Relaxed surfaces of Ac2O2Se (I4/mmm)

Miller indices refer to the conventional cell with roughly a = 4.1 Å, c = 13.1 Å. A slab's termination, or an adsorbate's site, needn't be the most stable one. Unless it was free, the lattice is the bulk crystal's, which may come from another functional.

A (001) slab (8 Ac, 8 O and 4 Se atoms), relaxed in r2SCAN+rVV10:
20
Lattice="5.8408 0 0 0 5.8408 0 0 0 28.9554" pbc="T T F"
Se 0 0 8.376
Ac 2.92 0 9.879
Ac 0 2.92 9.879
O 1.497 1.497 11.191
O 4.343 1.497 11.191
O 1.497 4.343 11.191
O 4.343 4.343 11.191
Ac 0 0 12.422
Ac 2.92 2.92 12.573
Se 2.92 0 14.478
Se 0 2.92 14.478
Ac 0 0 16.382
Ac 2.92 2.92 16.534
O 1.423 1.423 17.765
O 4.418 1.423 17.765
O 1.423 4.418 17.765
O 4.418 4.418 17.765
Ac 2.92 0 19.076
Ac 0 2.92 19.076
Se 2.92 2.92 20.579

A (001) slab (4 Ac, 4 O and 2 Se atoms), relaxed in r2SCAN+rVV10 with the first 4 atoms held:
10
Lattice="4.1301 0 0 0 4.1301 0 0 0 26.9791" pbc="T T F"
Se 0 0 12.501
Ac 2.065 2.065 14.478
O 2.065 0 15.79
O 0 2.065 15.79
Ac 0 0 8.07
O 2.065 0 9.272
O 0 2.065 9.272
Ac 2.065 2.065 10.709
Ac 0 0 17.217
Se 2.065 2.065 18.823

A (103) slab (10 Ac, 10 O and 5 Se atoms), relaxed in r2SCAN+rVV10:
25
Lattice="4.1301 0 0 -2.065 9.0358 0 0 0 29.3294" pbc="T T F"
O 2.066 2.361 7.902
Ac 0 9.001 8.578
Ac 0.001 3.302 8.703
Se 2.065 6.259 8.796
O 0 0.959 9.377
O 0 8.637 10.918
Ac 0 6.222 11.496
Se 2.065 3.348 11.594
Ac 0 0.532 11.833
O 2.065 7.21 12.433
O 0 5.763 13.922
Ac 0 3.399 14.52
Se 2.065 0.541 14.665
Ac 2.065 6.719 14.81
O 2.065 4.355 15.407
O 0 2.907 16.897
Ac 0 0.549 17.496
Se 0 6.769 17.736
Ac 2.065 3.895 17.834
O 2.065 1.48 18.412
O 0 0.122 19.952
Se 0 3.858 20.533
Ac 2.064 6.815 20.626
Ac 2.065 1.116 20.751
O -0.001 7.756 21.428

A (105) slab (24 Ac, 24 O and 12 Se atoms), relaxed in r2SCAN+rVV10:
60
Lattice="8.2602 0 0 -2.065 12.2424 0 0 0 29.1143" pbc="T T F"
Se 0.002 0.497 8.104
O 2.043 5.396 8.512
O 6.22 5.397 8.518
Ac 1.967 2.984 8.572
Ac 6.295 2.985 8.573
O 4.131 3.549 9.487
Ac 4.131 6.06 9.526
Ac 0.004 6.166 9.558
O 0.001 3.714 9.669
Se 6.185 8.718 10.33
Se 2.073 8.78 10.263
O 2.079 1.806 10.641
O 6.182 1.805 10.641
Ac -0.076 11.471 10.615
Ac 4.205 11.465 10.617
O 2.064 12.24 11.622
O 0 0.016 11.783
Ac -0.001 2.448 11.81
Ac 4.131 2.455 11.774
Se 6.178 5.235 12.302
Se 2.08 5.265 12.279
Ac 0 8.095 12.899
Ac 4.13 8.075 12.896
O -0.014 10.558 12.87
O 4.143 10.554 12.87
Ac 2.067 11.241 13.919
O 2.066 8.825 14.015
O 6.193 8.809 14.029
Ac 6.192 11.22 14.008
Se 2.073 1.802 14.552
Se 6.188 1.783 14.563
Ac 0.003 4.607 15.107
O 0.002 7.018 15.085
O 4.129 7.002 15.1
Ac 4.129 4.587 15.195
O 2.052 5.274 16.245
O 6.209 5.269 16.245
Ac 6.195 7.733 16.216
Ac 2.066 7.752 16.218
Se 0.017 10.593 16.813
Se 4.115 10.562 16.835
Ac 0.001 1.136 17.304
Ac 4.129 1.13 17.341
O 0 3.568 17.331
O 4.131 3.587 17.492
O 2.079 1.78 18.473
O 6.181 1.779 18.473
Ac 1.99 4.362 18.498
Ac 6.271 4.356 18.499
Se 0.01 7.11 18.784
Se 4.123 7.047 18.852
O 6.194 12.113 19.445
O 4.129 0.036 19.628
Ac 6.191 9.661 19.556
Ac 2.064 9.767 19.588
Ac 1.965 0.6 20.541
Ac 6.293 0.601 20.542
O -0.025 10.43 20.597
O 4.152 10.432 20.602
Se -0.002 3.088 21.01

A (102) slab (12 Ac, 12 O and 6 Se atoms), relaxed in r2SCAN+rVV10:
30
Lattice="4.1301 0 0 0 15.5336 0 0 0 25.9404" pbc="T T F"
Ac 0 6.665 7.955
O 2.065 7.787 8.291
O 2.065 0.443 8.578
Se 2.065 4.27 8.696
Ac 0 1.526 9.191
Ac 2.065 13.786 9.733
O 0 7.135 10.211
O 0 14.921 10.308
Se 0 11.138 10.457
Ac 2.065 8.347 10.703
Ac 0 4.93 11.484
Se 2.065 2.223 12.044
O 2.065 6.188 12.043
O 2.065 13.917 12.085
Ac 0 15.076 12.805
Ac 2.065 11.678 13.135
O 0 5.033 13.897
Se 0 8.998 13.897
O 0 12.838 13.855
Ac 2.065 6.291 14.457
Ac 0 2.874 15.237
Se 2.065 0.083 15.483
O 2.065 11.834 15.632
O 2.065 4.086 15.729
Ac 0 12.968 16.207
Ac 2.065 9.695 16.749
Se 0 6.951 17.244
O 0 10.779 17.362
O 0 3.434 17.65
Ac 2.065 4.556 17.985
